Relaxed structures from a DFT study of one Pt atom on free-standing monolayer 1H-MoSe2 with one Se vacancy in the upper face

They can include metastable forms and reference structures, such as a clean host or a free molecule. Learned potentials proposed many of the starting structures, and made any amorphous part.

A slab (Mo27PtSe53), relaxed in r2SCAN+rVV10:
81
Lattice="14.8664 8.5831 0 -14.8664 8.5831 0 0 0 17" pbc="T T F"
Pt -0.001 15.152 6.15
Se -0.001 0.167 7.232
Se -1.849 14.198 7.296
Se 1.847 14.198 7.295
Se -1.684 2.869 7.447
Se 1.682 2.869 7.447
Se -11.546 8.627 7.418
Se 11.544 8.627 7.419
Se -4.965 2.875 7.512
Se 4.963 2.875 7.512
Se -9.851 5.72 7.479
Se -6.592 5.725 7.531
Se -3.309 5.724 7.524
Se -0.001 5.726 7.503
Se 3.307 5.724 7.524
Se 6.59 5.725 7.531
Se 9.849 5.72 7.479
Se -8.249 8.59 7.518
Se -4.961 8.574 7.537
Se -1.66 8.573 7.519
Se 1.658 8.573 7.519
Se 4.96 8.574 7.537
Se 8.247 8.59 7.518
Se -6.619 11.439 7.523
Se -3.332 11.407 7.494
Se -0.001 11.424 7.461
Se 3.33 11.407 7.494
Se 6.617 11.439 7.523
Mo -0.001 15.346 8.869
Mo -13.284 9.492 9.017
Mo 13.282 9.493 9.017
Mo -0.001 3.772 9.111
Mo -11.556 6.716 9.06
Mo 11.554 6.716 9.061
Mo -9.931 9.544 9.147
Mo 9.929 9.544 9.147
Mo -1.647 12.4 9.098
Mo 1.645 12.4 9.098
Mo -6.605 3.816 9.186
Mo -3.297 3.8 9.162
Mo 3.295 3.8 9.162
Mo 6.603 3.816 9.186
Mo -8.254 6.682 9.174
Mo -4.949 6.67 9.197
Mo -1.649 6.664 9.176
Mo 1.647 6.663 9.176
Mo 4.947 6.67 9.197
Mo 8.252 6.682 9.174
Mo -6.612 9.54 9.189
Mo -3.305 9.535 9.182
Mo -0.001 9.542 9.155
Mo 3.303 9.535 9.182
Mo 6.61 9.54 9.19
Mo -4.954 12.406 9.156
Mo 4.952 12.406 9.156
Se -1.558 14.441 10.623
Se 1.555 14.441 10.623
Se -11.681 8.576 10.737
Se 11.679 8.576 10.737
Se -1.597 2.745 10.753
Se 1.595 2.745 10.753
Se -6.614 5.724 10.847
Se -3.285 5.696 10.84
Se -0.001 5.664 10.808
Se 3.283 5.696 10.84
Se 6.612 5.723 10.847
Se -9.962 5.754 10.786
Se 9.96 5.754 10.787
Se -8.292 8.59 10.83
Se -4.954 8.588 10.85
Se -1.64 8.584 10.829
Se 1.638 8.584 10.829
Se 4.952 8.588 10.85
Se 8.29 8.59 10.83
Se -9.93 11.43 10.828
Se 9.928 11.43 10.828
Se -6.595 11.458 10.836
Se -3.275 11.483 10.805
Se -0.001 11.488 10.777
Se 3.273 11.483 10.805
Se 6.593 11.458 10.836

A slab (Mo27PtSe53), relaxed in r2SCAN+rVV10:
81
Lattice="14.8664 8.5831 0 -14.8664 8.5831 0 0 0 17" pbc="T T F"
Pt -0.003 0.007 5.72
Se -0.001 0 7.918
Se -1.67 2.837 7.905
Se 1.668 2.837 7.905
Se -9.919 5.726 7.949
Se -0.001 5.713 7.949
Se 9.917 5.726 7.949
Se -11.576 8.61 7.905
Se 11.574 8.61 7.905
Se -1.624 14.302 7.905
Se 1.622 14.302 7.904
Se -4.957 2.861 7.961
Se 4.955 2.861 7.961
Se -6.61 5.723 7.964
Se -3.308 5.717 7.96
Se 3.306 5.717 7.96
Se 6.608 5.723 7.964
Se -8.263 8.588 7.96
Se -4.957 8.583 7.972
Se -1.653 8.581 7.965
Se 1.651 8.58 7.964
Se 4.954 8.583 7.972
Se 8.261 8.588 7.96
Se -6.606 11.445 7.964
Se -3.299 11.443 7.96
Se -0.001 11.442 7.961
Se 3.297 11.443 7.96
Se 6.604 11.445 7.964
Mo -1.612 0.93 9.532
Mo 1.61 0.93 9.532
Mo -0.001 15.306 9.531
Mo -6.609 3.815 9.62
Mo -3.291 3.798 9.608
Mo -0.001 3.764 9.57
Mo 3.289 3.798 9.608
Mo 6.607 3.815 9.62
Mo -11.608 6.701 9.569
Mo -8.27 6.681 9.614
Mo -4.956 6.669 9.625
Mo -1.653 6.664 9.614
Mo 1.651 6.664 9.614
Mo 4.954 6.67 9.625
Mo 8.268 6.681 9.614
Mo 11.605 6.701 9.57
Mo -9.933 9.532 9.608
Mo -6.614 9.539 9.625
Mo -3.3 9.54 9.625
Mo -0.001 9.536 9.621
Mo 3.298 9.54 9.625
Mo 6.612 9.539 9.625
Mo 9.931 9.532 9.608
Mo -4.946 12.403 9.614
Mo -1.646 12.418 9.608
Mo 1.644 12.418 9.608
Mo 4.944 12.403 9.614
Se -1.606 2.782 11.236
Se 1.604 2.782 11.236
Se -9.954 5.746 11.248
Se -0.001 5.673 11.248
Se 9.952 5.746 11.248
Se -11.655 8.581 11.236
Se 11.653 8.581 11.236
Se -1.608 14.385 11.235
Se 1.606 14.385 11.235
Se -4.944 2.853 11.27
Se 4.942 2.853 11.27
Se -6.619 5.723 11.277
Se -3.295 5.702 11.274
Se 3.293 5.702 11.274
Se 6.617 5.723 11.277
Se -8.283 8.584 11.274
Se -4.957 8.583 11.28
Se -1.649 8.573 11.277
Se 1.647 8.573 11.277
Se 4.954 8.583 11.28
Se 8.28 8.584 11.274
Se -6.602 11.452 11.277
Se -3.292 11.462 11.274
Se -0.001 11.459 11.269
Se 3.29 11.462 11.274
Se 6.6 11.452 11.277

A slab (Mo27PtSe53), relaxed in r2SCAN+rVV10:
81
Lattice="14.8664 8.5831 0 -14.8664 8.5831 0 0 0 17" pbc="T T F"
Pt -0.001 3.804 6.184
Se -1.82 2.716 7.296
Se 1.818 2.716 7.296
Se -0.001 17.126 7.266
Se -0.001 5.89 7.361
Se -11.544 8.539 7.405
Se 11.542 8.539 7.405
Se -1.631 14.271 7.428
Se 1.629 14.271 7.428
Se -6.619 5.702 7.493
Se -3.325 5.708 7.451
Se 3.323 5.708 7.451
Se 6.617 5.702 7.493
Se -8.254 8.561 7.488
Se -4.96 8.572 7.504
Se -1.671 8.601 7.482
Se 1.669 8.601 7.482
Se 4.959 8.572 7.504
Se 8.252 8.561 7.488
Se -9.868 11.419 7.465
Se -6.597 11.42 7.501
Se -3.303 11.432 7.497
Se -0.001 11.426 7.488
Se 3.301 11.432 7.497
Se 6.595 11.42 7.501
Se 9.867 11.419 7.465
Se -4.962 14.273 7.479
Se 4.96 14.273 7.479
Mo -0.001 3.739 8.953
Mo -13.289 9.443 8.969
Mo 13.287 9.443 8.969
Mo -0.001 15.34 9.011
Mo -3.314 3.78 9.082
Mo 3.312 3.78 9.082
Mo -4.956 6.648 9.14
Mo 4.955 6.648 9.14
Mo -8.272 6.658 9.148
Mo -1.675 6.662 9.103
Mo 1.673 6.662 9.103
Mo 8.271 6.658 9.148
Mo -9.936 9.512 9.117
Mo -0.001 9.52 9.145
Mo 9.934 9.512 9.117
Mo -8.253 12.374 9.149
Mo -1.639 12.398 9.138
Mo 1.637 12.398 9.138
Mo 8.251 12.374 9.15
Mo -3.271 15.247 9.09
Mo 3.269 15.247 9.09
Mo -6.616 9.516 9.161
Mo -3.305 9.53 9.16
Mo 3.303 9.53 9.16
Mo 6.614 9.516 9.161
Mo -4.948 12.383 9.156
Mo 4.946 12.383 9.156
Se -1.569 2.751 10.634
Se 1.567 2.751 10.634
Se -0.001 5.606 10.668
Se -11.695 8.571 10.723
Se 11.693 8.571 10.723
Se -1.585 14.391 10.74
Se 1.583 14.391 10.74
Se -6.612 5.703 10.804
Se -3.286 5.664 10.77
Se 3.284 5.664 10.77
Se 6.611 5.703 10.804
Se -1.649 8.542 10.797
Se 1.647 8.542 10.797
Se -8.299 8.567 10.802
Se -4.957 8.554 10.811
Se 4.955 8.554 10.811
Se 8.297 8.567 10.802
Se -9.942 11.415 10.778
Se -6.605 11.428 10.816
Se -3.285 11.45 10.813
Se -0.001 11.437 10.803
Se 3.283 11.45 10.813
Se 6.604 11.428 10.816
Se 9.94 11.415 10.778
Se -4.912 14.311 10.787
Se 4.91 14.311 10.787

A slab (Mo27PtSe53), relaxed in r2SCAN+rVV10:
81
Lattice="14.8664 8.5831 0 -14.8664 8.5831 0 0 0 17" pbc="T T F"
Pt -11.575 6.682 6.184
Se -0.038 0.021 7.266
Se -11.608 8.802 7.296
Se 1.439 14.234 7.296
Se -1.695 2.86 7.428
Se 1.621 2.901 7.405
Se -9.768 5.639 7.361
Se 11.541 8.619 7.428
Se -1.703 14.31 7.405
Se -4.973 2.871 7.488
Se 4.952 2.912 7.465
Se -6.585 5.729 7.482
Se -3.318 5.727 7.498
Se -0.028 5.744 7.48
Se 3.284 5.739 7.489
Se 6.589 5.745 7.502
Se 9.877 5.734 7.48
Se -8.263 8.608 7.45
Se -4.966 8.593 7.504
Se -1.681 8.586 7.501
Se 1.626 8.585 7.493
Se 4.941 8.586 7.504
Se 8.247 8.592 7.498
Se -0.046 11.42 7.465
Se 3.279 11.434 7.45
Se 6.612 11.42 7.482
Se -6.622 11.465 7.493
Se -3.329 11.451 7.489
Mo -1.584 0.914 9.011
Mo 1.531 0.938 8.969
Mo -11.631 6.714 8.953
Mo -0.047 15.37 8.969
Mo -6.624 3.824 9.145
Mo -3.313 3.803 9.138
Mo -0.03 3.792 9.09
Mo 3.267 3.807 9.117
Mo 6.588 3.833 9.15
Mo -8.263 6.702 9.103
Mo 1.628 6.675 9.148
Mo 11.567 6.711 9.09
Mo -0.027 9.543 9.15
Mo 9.916 9.549 9.138
Mo -9.939 9.562 9.081
Mo -6.634 9.551 9.14
Mo 3.277 9.551 9.14
Mo -4.967 12.418 9.148
Mo -1.664 12.432 9.117
Mo 1.615 12.408 9.081
Mo 4.93 12.386 9.103
Mo -4.964 6.68 9.16
Mo -1.672 6.676 9.156
Mo 4.931 6.68 9.161
Mo 8.248 6.691 9.156
Mo 6.599 9.541 9.16
Mo -3.32 9.555 9.161
Se -11.703 8.565 10.634
Se 1.596 14.434 10.634
Se -1.613 2.76 10.74
Se 1.573 2.754 10.723
Se -10.014 5.781 10.668
Se 11.669 8.599 10.74
Se -1.599 14.426 10.723
Se 4.912 2.85 10.778
Se -4.964 2.865 10.803
Se -6.647 5.74 10.797
Se -3.311 5.704 10.814
Se -0.019 5.682 10.787
Se 3.268 5.697 10.802
Se 6.592 5.733 10.816
Se 9.936 5.758 10.787
Se -8.322 8.596 10.769
Se -4.983 8.599 10.811
Se -1.67 8.59 10.816
Se 1.631 8.59 10.804
Se 4.927 8.598 10.811
Se 8.271 8.598 10.814
Se -6.625 11.458 10.804
Se -3.301 11.487 10.802
Se -0.013 11.486 10.778
Se 3.26 11.491 10.769
Se 6.571 11.469 10.797

A slab (Mo27PtSe53), relaxed in r2SCAN+rVV10:
81
Lattice="14.8664 8.5831 0 -14.8664 8.5831 0 0 0 17" pbc="T T F"
Se -0.001 0 6.816
Se -4.96 2.863 6.843
Se -1.667 2.862 6.799
Se 1.665 2.862 6.799
Se 4.958 2.863 6.843
Se -9.914 5.723 6.841
Se -6.609 5.724 6.845
Se -3.308 5.724 6.842
Se -0.001 5.72 6.841
Se 3.306 5.724 6.842
Se 6.607 5.724 6.845
Se 9.912 5.723 6.841
Se -11.555 8.594 6.799
Se -8.256 8.585 6.842
Se -1.654 8.582 6.845
Se 1.651 8.582 6.845
Se 8.254 8.585 6.842
Se 11.553 8.594 6.799
Se -6.607 11.444 6.845
Se -3.305 11.44 6.842
Se -0.001 11.44 6.843
Se 3.303 11.44 6.842
Se 6.605 11.444 6.845
Se -1.647 14.292 6.799
Se 1.645 14.292 6.799
Se -4.956 8.583 6.851
Se 4.954 8.583 6.85
Mo -1.668 0.962 8.443
Mo 1.666 0.962 8.443
Mo -0.001 15.241 8.443
Mo -6.611 3.816 8.502
Mo -3.298 3.812 8.493
Mo -0.001 3.787 8.476
Mo 3.296 3.812 8.493
Mo 6.609 3.816 8.502
Mo -11.588 6.689 8.476
Mo -8.263 6.68 8.5
Mo -4.957 6.673 8.506
Mo -1.655 6.671 8.5
Mo 1.653 6.671 8.5
Mo 4.955 6.673 8.506
Mo 8.261 6.679 8.5
Mo 11.585 6.689 8.476
Mo -9.917 9.532 8.493
Mo -6.61 9.538 8.506
Mo -3.302 9.538 8.506
Mo -0.001 9.534 8.502
Mo 3.3 9.537 8.506
Mo 6.608 9.538 8.506
Mo 9.915 9.532 8.493
Mo -4.952 12.398 8.5
Mo -1.654 12.405 8.493
Mo 1.652 12.405 8.493
Mo 4.95 12.398 8.5
Se -1.63 2.818 10.134
Se 1.628 2.818 10.134
Se -9.933 5.734 10.144
Se -0.001 5.697 10.144
Se 9.931 5.734 10.144
Se -11.612 8.585 10.134
Se 11.61 8.585 10.134
Se -1.627 14.346 10.134
Se 1.625 14.346 10.134
Pt -0.001 -0.001 10.201
Se -4.952 2.858 10.151
Se 4.949 2.858 10.151
Se -6.614 5.723 10.161
Se -3.301 5.712 10.159
Se 3.299 5.712 10.159
Se 6.612 5.723 10.161
Se -8.27 8.585 10.159
Se -4.956 8.583 10.163
Se -1.651 8.578 10.161
Se 1.649 8.577 10.161
Se 4.954 8.583 10.163
Se 8.268 8.585 10.159
Se -6.605 11.449 10.161
Se -0.001 11.45 10.151
Se 6.603 11.449 10.161
Se -3.298 11.452 10.159
Se 3.296 11.452 10.159

A slab (Mo27PtSe53), relaxed in r2SCAN+rVV10:
81
Lattice="14.8664 8.5831 0 -14.8664 8.5831 0 0 0 17" pbc="T T F"
Se 1.582 3.383 6.603
Se -1.848 14.204 6.696
Se -0.087 17.11 6.693
Se -0.067 6.021 6.836
Se 11.51 8.603 6.829
Se -4.942 2.858 6.937
Se -1.688 2.922 6.885
Se 6.55 5.729 6.918
Se 9.811 5.712 6.882
Se -3.297 5.769 6.934
Se 3.296 5.888 6.905
Se -11.383 8.337 6.875
Se -4.968 8.582 6.948
Se 8.253 8.583 6.944
Se -1.685 8.699 6.939
Se 1.657 8.719 6.943
Se -9.977 11.39 6.883
Se -6.669 11.425 6.918
Se -3.381 11.432 6.906
Se 0.006 11.507 6.93
Se 5.183 14.148 6.896
Se -6.52 5.685 6.969
Se -8.223 8.516 6.963
Se 4.961 8.638 6.964
Se 6.67 11.398 6.982
Se 3.332 11.484 6.981
Se 1.731 14.343 6.967
Pt 0.95 1.661 8.228
Mo -0.336 15.118 8.382
Mo 3.231 3.898 8.458
Mo -0.029 4.149 8.458
Mo 11.512 6.676 8.486
Mo -13.212 7.966 8.545
Mo 13.21 9.399 8.451
Mo -1.721 12.417 8.537
Mo -6.549 3.782 8.636
Mo -3.304 3.839 8.57
Mo 6.529 3.804 8.554
Mo -11.168 6.468 8.627
Mo -8.161 6.588 8.638
Mo -4.916 6.687 8.622
Mo 4.941 6.725 8.597
Mo 8.216 6.664 8.576
Mo -1.674 6.796 8.59
Mo 1.606 6.809 8.568
Mo -9.912 9.487 8.571
Mo -6.615 9.531 8.6
Mo 6.637 9.515 8.634
Mo 9.948 9.521 8.583
Mo -3.349 9.582 8.602
Mo -0.02 9.63 8.604
Mo 3.315 9.595 8.633
Mo -5.015 12.407 8.561
Mo 1.65 12.436 8.605
Mo 5.04 12.35 8.654
Se -1.574 2.824 10.092
Se 1.549 2.997 10.092
Se 1.559 14.506 10.149
Se 4.834 2.845 10.166
Se 6.565 5.7 10.235
Se 9.886 5.736 10.199
Se 3.252 5.753 10.19
Se 11.664 8.545 10.199
Se -8.251 8.564 10.244
Se -6.674 11.464 10.226
Se -3.358 11.495 10.234
Se -0.044 11.54 10.245
Se -1.751 14.344 10.213
Se -4.878 2.831 10.265
Se -6.505 5.691 10.303
Se -3.259 5.73 10.259
Se -0.034 5.881 10.254
Se -11.466 8.435 10.291
Se 8.306 8.549 10.258
Se -4.967 8.606 10.275
Se 4.955 8.595 10.288
Se -1.681 8.68 10.265
Se 1.632 8.668 10.267
Se 6.685 11.385 10.31
Se 3.292 11.497 10.294
Se 5.164 14.178 10.397

A slab (Mo27PtSe53), relaxed in r2SCAN+rVV10:
81
Lattice="14.8664 8.5831 0 -14.8664 8.5831 0 0 0 17" pbc="T T F"
Se 1.831 3.578 6.498
Se -0.242 16.737 6.621
Se -1.804 2.951 6.749
Se -0.019 6.036 6.925
Se 11.382 8.492 6.858
Se -11.535 8.466 7.027
Se -9.865 11.434 7.035
Se 9.853 11.441 7.044
Se -1.67 14.16 7.045
Se -6.608 5.72 7.123
Se 6.608 5.73 7.125
Se -3.327 5.793 7.05
Se 3.382 5.925 7.068
Se -8.249 8.558 7.113
Se -4.961 8.597 7.136
Se 8.205 8.568 7.109
Se -1.672 8.673 7.141
Se 1.675 8.7 7.143
Se -6.601 11.426 7.12
Se -3.319 11.423 7.146
Se 6.604 11.432 7.148
Se 1.685 14.192 7.079
Se 4.999 14.242 7.12
Se -4.996 14.253 7.088
Pt 0.432 1.814 7.156
Se 4.969 8.637 7.165
Se 0.005 11.437 7.165
Se 3.319 11.442 7.179
Mo 13.115 9.349 8.335
Mo 0.036 4.081 8.403
Mo -3.302 3.816 8.616
Mo 3.343 3.897 8.578
Mo -13.275 9.04 8.646
Mo 0.003 15.24 8.607
Mo -1.651 6.719 8.723
Mo 1.642 6.755 8.72
Mo -9.959 9.519 8.705
Mo 9.933 9.508 8.684
Mo -3.285 15.249 8.656
Mo 3.334 15.195 8.749
Mo -8.26 6.658 8.785
Mo -4.95 6.676 8.768
Mo 4.983 6.721 8.8
Mo 8.269 6.669 8.77
Mo -6.62 9.531 8.786
Mo -3.328 9.549 8.818
Mo 6.626 9.544 8.818
Mo -0.002 9.562 8.824
Mo 3.323 9.563 8.844
Mo -8.265 12.381 8.753
Mo -4.964 12.388 8.789
Mo -1.663 12.372 8.804
Mo 1.651 12.389 8.825
Mo 4.979 12.385 8.826
Mo 8.275 12.386 8.77
Se -1.491 2.736 9.986
Se 1.587 2.729 9.98
Se -4.856 2.839 10.346
Se 4.863 2.87 10.333
Se 0.008 5.693 10.325
Se 11.719 8.593 10.254
Se -3.264 5.65 10.356
Se -6.587 5.711 10.434
Se 3.275 5.687 10.356
Se 6.623 5.701 10.434
Se 9.965 5.752 10.395
Se -11.604 8.527 10.426
Se -8.318 8.598 10.405
Se 8.334 8.583 10.418
Se -6.635 11.442 10.44
Se -1.603 14.4 10.351
Se 1.592 14.396 10.396
Se -9.902 5.716 10.46
Se -4.979 8.561 10.456
Se -1.666 8.563 10.453
Se 1.652 8.578 10.466
Se 4.983 8.587 10.494
Se 6.659 11.446 10.474
Se -3.324 11.458 10.477
Se -0.013 11.456 10.492
Se 3.312 11.468 10.502

A slab (Mo27PtSe53), relaxed in r2SCAN+rVV10:
81
Lattice="14.8664 8.5831 0 -14.8664 8.5831 0 0 0 17" pbc="T T F"
Pt -3.281 15.255 6.184
Se -14.817 8.594 7.267
Se 11.619 8.791 7.296
Se -1.428 14.223 7.296
Se -1.61 2.891 7.405
Se 1.706 2.85 7.428
Se -11.53 8.61 7.428
Se -5.087 14.212 7.361
Se 1.714 14.3 7.405
Se -4.941 2.902 7.465
Se -9.866 5.724 7.48
Se -6.578 5.735 7.502
Se -3.273 5.729 7.489
Se 0.04 5.734 7.48
Se 3.33 5.717 7.498
Se 6.596 5.719 7.483
Se -8.235 8.582 7.498
Se -4.93 8.576 7.504
Se -1.615 8.574 7.493
Se 1.693 8.576 7.502
Se 4.977 8.583 7.504
Se 8.275 8.599 7.451
Se -9.881 11.444 7.488
Se -6.6 11.41 7.483
Se -3.267 11.424 7.451
Se 0.058 11.41 7.465
Se 3.34 11.441 7.489
Se 6.633 11.455 7.493
Mo -1.52 0.927 8.969
Mo -13.271 9.487 9.011
Mo -3.225 15.287 8.953
Mo 0.058 15.36 8.969
Mo -6.576 3.823 9.15
Mo -3.256 3.797 9.117
Mo 0.041 3.782 9.09
Mo 3.324 3.793 9.139
Mo -11.556 6.701 9.09
Mo -1.616 6.664 9.148
Mo 8.274 6.693 9.103
Mo -9.905 9.54 9.139
Mo -3.266 9.541 9.141
Mo 0.038 9.533 9.15
Mo 6.645 9.541 9.141
Mo 9.95 9.553 9.082
Mo -8.231 12.397 9.145
Mo -4.918 12.376 9.103
Mo -1.603 12.398 9.082
Mo 1.676 12.422 9.117
Mo 4.978 12.408 9.148
Mo -8.237 6.682 9.156
Mo -4.919 6.67 9.161
Mo 1.683 6.666 9.156
Mo 4.975 6.67 9.16
Mo -6.588 9.531 9.161
Mo 3.332 9.545 9.161
Se 11.714 8.555 10.634
Se -1.585 14.424 10.634
Se -1.562 2.744 10.723
Se 1.625 2.75 10.74
Se -11.657 8.589 10.74
Se -4.841 14.354 10.668
Se 1.61 14.416 10.723
Se -4.901 2.84 10.779
Se -9.925 5.748 10.787
Se -6.581 5.723 10.816
Se -3.256 5.687 10.802
Se 0.031 5.671 10.787
Se 3.323 5.693 10.814
Se 6.659 5.73 10.797
Se -8.259 8.588 10.814
Se -4.916 8.588 10.811
Se -1.619 8.58 10.804
Se 1.681 8.579 10.816
Se 4.995 8.589 10.811
Se 8.333 8.587 10.77
Se -9.891 11.438 10.803
Se 6.636 11.448 10.804
Se -6.559 11.459 10.797
Se -3.249 11.48 10.77
Se 0.024 11.475 10.779
Se 3.312 11.476 10.802

A slab (Mo27PtSe53), relaxed in r2SCAN+rVV10:
81
Lattice="14.8664 8.5831 0 -14.8664 8.5831 0 0 0 17" pbc="T T F"
Se 14.318 8.268 6.363
Se 11.333 8.53 6.922
Se -1.814 14.133 6.922
Se -1.625 2.87 7.031
Se 1.672 14.325 7.031
Se 1.659 3.03 7.13
Se 9.754 5.632 7.064
Se -11.411 8.505 7.129
Se 8.165 8.552 7.124
Se -3.378 11.379 7.124
Se -0.019 11.447 7.106
Se 9.903 11.427 7.106
Se -9.855 5.701 7.185
Se -6.557 5.671 7.176
Se -3.282 5.698 7.156
Se 6.509 5.667 7.2
Se 0.009 5.782 7.185
Se 3.284 5.892 7.154
Se -8.121 8.482 7.154
Se -4.933 8.538 7.195
Se -1.656 8.587 7.162
Se 4.927 8.626 7.195
Se 1.632 8.653 7.176
Se -6.704 11.387 7.2
Se 6.609 11.439 7.162
Se 3.294 11.475 7.156
Se 4.798 2.771 7.394
Pt -13.779 9.208 7.878
Mo 13.163 9.297 8.396
Mo -0.234 15.334 8.396
Mo 11.469 6.622 8.605
Mo -3.275 3.73 8.748
Mo 9.872 9.499 8.727
Mo -1.704 12.384 8.727
Mo 1.592 12.466 8.748
Mo -0.009 3.827 8.796
Mo -4.916 6.617 8.842
Mo 8.2 6.648 8.789
Mo -1.654 6.684 8.824
Mo -3.297 9.523 8.827
Mo 6.598 9.55 8.827
Mo -0.025 9.589 8.816
Mo 3.272 9.601 8.842
Mo -5.01 12.361 8.789
Mo 4.961 12.392 8.824
Mo 8.291 12.35 8.816
Mo 3.309 15.247 8.796
Mo 6.567 3.792 8.897
Mo 3.209 4.183 8.942
Mo -8.17 6.621 8.862
Mo 4.928 6.736 8.874
Mo 1.648 6.781 8.862
Mo -9.639 9.272 8.942
Mo -6.569 9.484 8.874
Mo 2.921 1.686 9.037
Se 11.657 8.505 10.247
Se -1.673 14.427 10.247
Se -1.578 2.557 10.263
Se 1.425 14.523 10.263
Se 9.916 5.726 10.387
Se 8.278 8.561 10.444
Se 9.97 11.36 10.432
Se -3.313 11.473 10.444
Se -0.044 11.538 10.432
Se 4.889 2.823 10.539
Se -6.534 5.629 10.509
Se -3.255 5.612 10.462
Se -0.027 5.738 10.468
Se 6.597 5.731 10.51
Se -4.885 8.534 10.506
Se -1.648 8.598 10.487
Se 1.608 8.693 10.509
Se 4.947 8.669 10.506
Se -6.605 11.431 10.51
Se 6.622 11.441 10.487
Se 3.232 11.542 10.462
Se 4.955 14.274 10.468
Se 1.61 3.074 10.631
Se 3.287 5.961 10.636
Se -11.398 8.441 10.632
Se -8.06 8.45 10.637
